Relaxed point defects in Ba2HfTiO6 (Fm-3m)

Each is one defect in a periodic cell, named by the atoms that it adds and removes. Nearby atoms may have rearranged, and its site needn't be the most stable one. Unless it was free, the lattice is the bulk crystal's, which may come from another functional.

One Hf vacancy (Ba26Hf12O78Ti13, charge -4), loosely relaxed in r2SCAN:
129
Lattice="12.2464 0 -4.0821 4.0821 -12.2464 0 0 4.0821 -12.2464" pbc="T T T"
Ba 14.399 -6.234 -14.397
Ba 10.317 2.15 -14.4
O 12.219 -8.174 -14.316
Ba 10.208 -6.139 -14.287
Ba 10.212 -2.039 -14.297
O 12.243 -0.046 -14.338
O 12.251 -4.109 -14.238
O 8.158 -0.001 -14.249
Hf 12.265 -8.166 -12.251
Ti 12.268 -4.1 -12.265
O 12.257 -2.102 -12.254
O 2.013 -0.028 -12.256
O 6.184 0.008 -12.257
Ti 8.182 0.018 -12.268
O 10.162 -0.001 -12.27
Hf 12.248 0.004 -12.265
O 8.191 1.991 -12.252
O 6.363 -8.153 -12.233
Ti 8.152 -8.16 -12.242
O 10.228 -8.159 -12.226
O 14.338 -8.161 -12.201
O 8.216 -6.14 -12.242
O 12.27 -6.08 -12.246
O 4.096 -5.885 -12.235
Ti 4.086 -4.095 -12.242
Hf 8.17 -4.084 -12.243
O 10.268 -4.075 -12.247
O 14.249 -4.076 -12.245
O 6.114 -4.039 -12.237
O 4.103 -2.02 -12.241
O 8.188 -1.988 -12.25
Hf 4.078 0.018 -12.248
O 4.13 2.091 -12.244
O 12.256 2.069 -12.219
Ba 6.026 -6.22 -10.303
O 12.249 -4.105 -10.259
O 8.156 0.001 -10.268
Ba 1.933 2.152 -10.317
O 8.208 -8.155 -10.215
Ba 10.207 -6.131 -10.208
Ba 14.297 -6.13 -10.208
O 8.17 -4.079 -10.156
O 4.087 -4.031 -10.222
Ba 2.041 -2.039 -10.22
Ba 6.122 -2.039 -10.213
Ba 10.212 -2.04 -10.207
O 4.084 0.023 -10.162
O 12.241 -0.02 -10.227
Ba 10.22 2.041 -10.208
Ba 6.121 2.051 -10.212
O 12.254 -8.175 -10.145
O 4.094 -8.151 -9.968
O 12.245 -10.167 -8.171
Ti 4.088 -8.16 -8.178
Hf 8.163 -8.161 -8.158
O 12.247 -6.186 -8.173
O 8.168 -6.074 -8.159
Hf 4.086 -4.076 -8.166
O 6.173 -4.076 -8.161
Ti 8.165 -4.082 -8.164
O 10.156 -4.089 -8.168
Hf 12.243 -4.088 -8.163
O 8.161 -2.09 -8.17
O 4.082 -1.979 -8.156
O 12.237 -2.031 -8.207
O 2.091 0.005 -8.192
Ti 4.064 0.021 -8.181
O 6.07 0.002 -8.188
Hf 8.166 -0.004 -8.17
O 10.221 -0.004 -8.216
Ti 12.241 -0.004 -8.151
O 4.084 2.002 -8.158
O 6.108 -8.16 -8.113
O 10.259 -8.167 -8.141
Ti 12.265 -8.186 -8.148
O 14.238 -8.17 -8.137
O 4.092 -6.133 -8.122
O 12.235 -0.013 -6.362
O 12.245 -8.188 -6.167
O 8.159 -4.085 -6.173
O 4.075 0.01 -6.184
Ba 6.109 -10.205 -6.121
Ba 10.208 -10.215 -6.117
O 8.173 -8.166 -6.061
O 4.088 -8.144 -6.102
Ba 6.117 -6.125 -6.122
Ba 10.207 -6.125 -6.116
Ba 14.288 -6.126 -6.109
O 4.08 -4.059 -6.07
O 12.242 -4.134 -6.107
Ba 2.032 -2.035 -6.121
Ba 6.122 -2.033 -6.121
O 8.121 -0.01 -6.114
Ba 14.396 -10.316 -6.012
Ba 10.303 -1.945 -6.026
O 12.199 -10.255 -4.085
O 4.073 -10.234 -4.11
O 8.138 -10.156 -4.077
Hf 4.081 -8.168 -4.064
O 6.167 -8.163 -4.059
Ti 8.148 -8.183 -4.061
O 10.145 -8.172 -4.071
Hf 12.251 -8.183 -4.081
O 14.316 -8.137 -4.073
O 8.141 -6.177 -4.079
O 4.072 -6.063 -4.075
O 12.226 -6.145 -4.088
O 2.08 -4.089 -4.084
Ti 4.061 -4.065 -4.064
O 6.061 -4.09 -4.081
Hf 8.159 -4.081 -4.086
O 10.215 -4.125 -4.092
Ti 12.243 -4.07 -4.087
O 12.233 -2.28 -4.094
O 4.059 -2.085 -4.083
O 8.113 -2.025 -4.087
O 1.991 -0.004 -4.129
Hf 4.064 0.002 -4.078
O 6.101 -0.006 -4.103
Ti 8.177 -0.005 -4.087
O 9.967 -0.011 -4.096
O 8.171 -8.163 -2.08
O 4.078 -4.056 -2.091
O 4.086 -8.119 -1.991
Ba 6.117 -6.125 -2.032
Ba 6.121 -2.026 -2.042
O 4.11 0.009 -2.013
Ba 6.012 -10.314 -1.929
Ba 1.93 -1.931 -1.932
